Relaxed crystal structures

Cu3BeSe4 (I-42m), relaxed in r2SCAN:
{"group": "I-42m", "cell": {"a": 5.368, "c": 10.758}, "sites": [["Cu", "2a", 0, 0, 0], ["Cu", "4d", 0, 0.5, 0.25], ["Be", "2b", 0, 0, 0.5], ["Se", "8i", 0.2387, 0.2387, 0.381]]}
